Relaxed surfaces of Co2GeMg2Sn (P4/nmm)

Miller indices refer to the conventional cell with roughly a = 4.0 Å, c = 12.5 Å. A slab's termination, or an adsorbate's site, needn't be the most stable one. Unless it was free, the lattice is the bulk crystal's, which may come from another functional.

A (001) slab (8 Co, 4 Ge, 8 Mg and 4 Sn atoms), relaxed in r2SCAN:
24
Lattice="5.7402 0 0 0 5.876 0 0 0 23.7176" pbc="T T F"
Mg 0 1.469 7.282
Mg 2.87 4.407 7.282
Sn 2.87 1.469 7.387
Sn 0 4.407 7.387
Co 1.435 0 8.987
Co 4.305 0 8.987
Co 1.435 2.938 8.987
Co 4.305 2.938 8.987
Ge 0 1.469 10.211
Ge 2.87 4.407 10.211
Mg 2.87 1.469 10.735
Mg 0 4.407 10.735
Mg 0 1.469 12.982
Mg 2.87 4.407 12.982
Ge 2.87 1.469 13.507
Ge 0 4.407 13.507
Co 1.435 0 14.73
Co 4.305 0 14.73
Co 1.435 2.938 14.73
Co 4.305 2.938 14.73
Sn 0 1.469 16.331
Sn 2.87 4.407 16.331
Mg 2.87 1.469 16.436
Mg 0 4.407 16.436

A (001) slab with C added as an adsorbate (1 C, 16 Co, 8 Ge, 16 Mg and 8 Sn atoms, net moment 0.3 μB), relaxed in r2SCAN with the first 24 atoms held:
49
Lattice="5.7402 5.876 0 -5.7402 5.876 0 0 0 23.7176" pbc="T T F"
Mg 0 1.469 6.032
Mg -2.87 4.407 6.032
Mg 2.87 4.407 6.032
Mg 0 7.345 6.032
Sn 0 4.407 6.137
Sn -2.87 7.345 6.137
Sn 2.87 7.345 6.137
Sn 0 10.283 6.137
Co -1.435 2.938 7.737
Co 1.435 2.938 7.737
Co -4.305 5.876 7.737
Co -1.435 5.876 7.737
Co 1.435 5.876 7.737
Co 4.305 5.876 7.737
Co -1.435 8.814 7.737
Co 1.435 8.814 7.737
Ge 0 1.469 8.961
Ge -2.87 4.407 8.961
Ge 2.87 4.407 8.961
Ge 0 7.345 8.961
Mg 0 4.407 9.485
Mg -2.87 7.345 9.485
Mg 2.87 7.345 9.485
Mg 0 10.283 9.485
Mg -0.002 1.457 11.737
Mg -2.861 4.425 11.723
Mg 2.872 4.417 11.737
Mg -0.008 7.326 11.723
Ge 2.867 7.351 12.239
Ge 0.004 10.275 12.239
Ge -0.006 4.426 12.278
Ge -2.863 7.325 12.278
Co 1.435 8.813 13.448
Co 1.435 2.937 13.458
Co -1.447 2.951 13.467
Co -4.301 5.85 13.489
Co -1.435 5.875 13.533
Co 1.432 5.901 13.49
Co 4.306 5.875 13.467
Co -1.422 8.8 13.467
Sn -0.003 1.477 15.049
Sn 2.874 4.398 15.049
Sn -2.877 4.395 15.067
Sn 0.008 7.355 15.068
Mg 2.86 7.366 15.167
Mg 0.011 10.261 15.167
Mg -0.013 4.425 15.341
Mg -2.856 7.326 15.342
C 1.435 2.937 15.854

A (001) slab with CH3 added as an adsorbate (1 C, 16 Co, 8 Ge, 3 H, 16 Mg and 8 Sn atoms), relaxed in r2SCAN with the first 24 atoms held:
52
Lattice="5.7402 5.876 0 -5.7402 5.876 0 0 0 23.7176" pbc="T T F"
Mg 0 1.469 6.032
Mg -2.87 4.407 6.032
Mg 2.87 4.407 6.032
Mg 0 7.345 6.032
Sn 0 4.407 6.137
Sn -2.87 7.345 6.137
Sn 2.87 7.345 6.137
Sn 0 10.283 6.137
Co -1.435 2.938 7.737
Co 1.435 2.938 7.737
Co -4.305 5.876 7.737
Co -1.435 5.876 7.737
Co 1.435 5.876 7.737
Co 4.305 5.876 7.737
Co -1.435 8.814 7.737
Co 1.435 8.814 7.737
Ge 0 1.469 8.961
Ge -2.87 4.407 8.961
Ge 2.87 4.407 8.961
Ge 0 7.345 8.961
Mg 0 4.407 9.485
Mg -2.87 7.345 9.485
Mg 2.87 7.345 9.485
Mg 0 10.283 9.485
Mg 0 1.487 11.727
Mg -2.855 4.405 11.728
Mg 2.856 4.405 11.728
Mg 0 7.324 11.727
Ge 0.001 10.281 12.237
Ge 0 4.405 12.302
Ge -2.869 7.343 12.252
Ge 2.871 7.344 12.252
Co -1.428 2.943 13.504
Co 1.43 2.943 13.501
Co -4.309 5.876 13.453
Co -1.428 5.867 13.504
Co 1.43 5.867 13.502
Co 4.31 5.876 13.452
Co -1.43 8.81 13.452
Co 1.431 8.81 13.453
Sn 0.001 1.467 15.041
Sn -2.878 4.405 15.03
Sn 2.876 4.405 15.03
Sn 0.001 7.344 15.04
Mg -2.87 7.344 15.193
Mg 2.871 7.343 15.193
Mg -0.001 10.281 15.168
Mg 0.001 4.405 15.602
C 0.068 4.398 17.733
H 0.636 3.545 18.116
H 0.542 5.304 18.124
H -0.933 4.342 18.172

A (001) slab with CH3 added as an adsorbate (1 C, 16 Co, 8 Ge, 3 H, 16 Mg and 8 Sn atoms), relaxed in r2SCAN with the first 24 atoms held:
52
Lattice="5.7402 5.876 0 -5.7402 5.876 0 0 0 23.7176" pbc="T T F"
Mg 0 1.469 6.032
Mg -2.87 4.407 6.032
Mg 2.87 4.407 6.032
Mg 0 7.345 6.032
Sn 0 4.407 6.137
Sn -2.87 7.345 6.137
Sn 2.87 7.345 6.137
Sn 0 10.283 6.137
Co -1.435 2.938 7.737
Co 1.435 2.938 7.737
Co -4.305 5.876 7.737
Co -1.435 5.876 7.737
Co 1.435 5.876 7.737
Co 4.305 5.876 7.737
Co -1.435 8.814 7.737
Co 1.435 8.814 7.737
Ge 0 1.469 8.961
Ge -2.87 4.407 8.961
Ge 2.87 4.407 8.961
Ge 0 7.345 8.961
Mg 0 4.407 9.485
Mg -2.87 7.345 9.485
Mg 2.87 7.345 9.485
Mg 0 10.283 9.485
Mg 0.005 1.473 11.735
Mg 0.003 7.348 11.711
Mg -2.866 4.411 11.754
Mg 2.873 4.409 11.754
Ge 0.004 4.389 12.251
Ge -2.881 7.349 12.255
Ge 2.889 7.349 12.254
Ge 0.004 10.308 12.25
Co -1.416 2.924 13.543
Co 1.424 2.924 13.546
Co -4.316 5.897 13.544
Co -1.428 5.878 13.456
Co 1.437 5.879 13.455
Co 4.324 5.898 13.54
Co -1.427 8.819 13.455
Co 1.436 8.818 13.454
Sn 0.004 7.348 15.048
Sn 0.003 1.472 15.133
Sn -2.866 4.41 15.091
Sn 2.875 4.412 15.089
Mg -2.822 7.35 15.146
Mg 2.83 7.35 15.145
Mg 0.005 4.456 15.157
Mg 0.004 10.24 15.158
C -0.018 1.46 17.372
H 4.876 6.75 17.734
H 0.897 1.011 17.758
H -0.102 2.474 17.761

A (001) slab (16 Co, 8 Ge, 16 Mg and 8 Sn atoms), relaxed in r2SCAN with the first 24 atoms held:
48
Lattice="5.7402 5.876 0 -5.7402 5.876 0 0 0 23.7176" pbc="T T F"
Mg 0 1.469 6.032
Mg -2.87 4.407 6.032
Mg 2.87 4.407 6.032
Mg 0 7.345 6.032
Sn 0 4.407 6.137
Sn -2.87 7.345 6.137
Sn 2.87 7.345 6.137
Sn 0 10.283 6.137
Co -1.435 2.938 7.737
Co 1.435 2.938 7.737
Co -4.305 5.876 7.737
Co -1.435 5.876 7.737
Co 1.435 5.876 7.737
Co 4.305 5.876 7.737
Co -1.435 8.814 7.737
Co 1.435 8.814 7.737
Ge 0 1.469 8.961
Ge -2.87 4.407 8.961
Ge 2.87 4.407 8.961
Ge 0 7.345 8.961
Mg 0 4.407 9.485
Mg -2.87 7.345 9.485
Mg 2.87 7.345 9.485
Mg 0 10.283 9.485
Mg -0.011 1.468 11.734
Mg -2.88 4.405 11.734
Mg 2.859 4.405 11.734
Mg -0.011 7.343 11.734
Ge -0.012 4.405 12.261
Ge -2.882 7.343 12.261
Ge 2.858 7.343 12.261
Ge -0.012 10.281 12.259
Co -1.448 2.937 13.484
Co 1.423 2.937 13.484
Co -4.317 5.874 13.483
Co -1.448 5.873 13.484
Co 1.423 5.873 13.485
Co 4.292 5.874 13.483
Co -1.448 8.812 13.483
Co 1.423 8.812 13.483
Sn -0.013 1.467 15.079
Sn -2.884 4.405 15.082
Sn 2.858 4.405 15.082
Sn -0.013 7.344 15.079
Mg -0.013 4.405 15.189
Mg -2.883 7.343 15.19
Mg 2.857 7.343 15.19
Mg -0.014 10.281 15.191
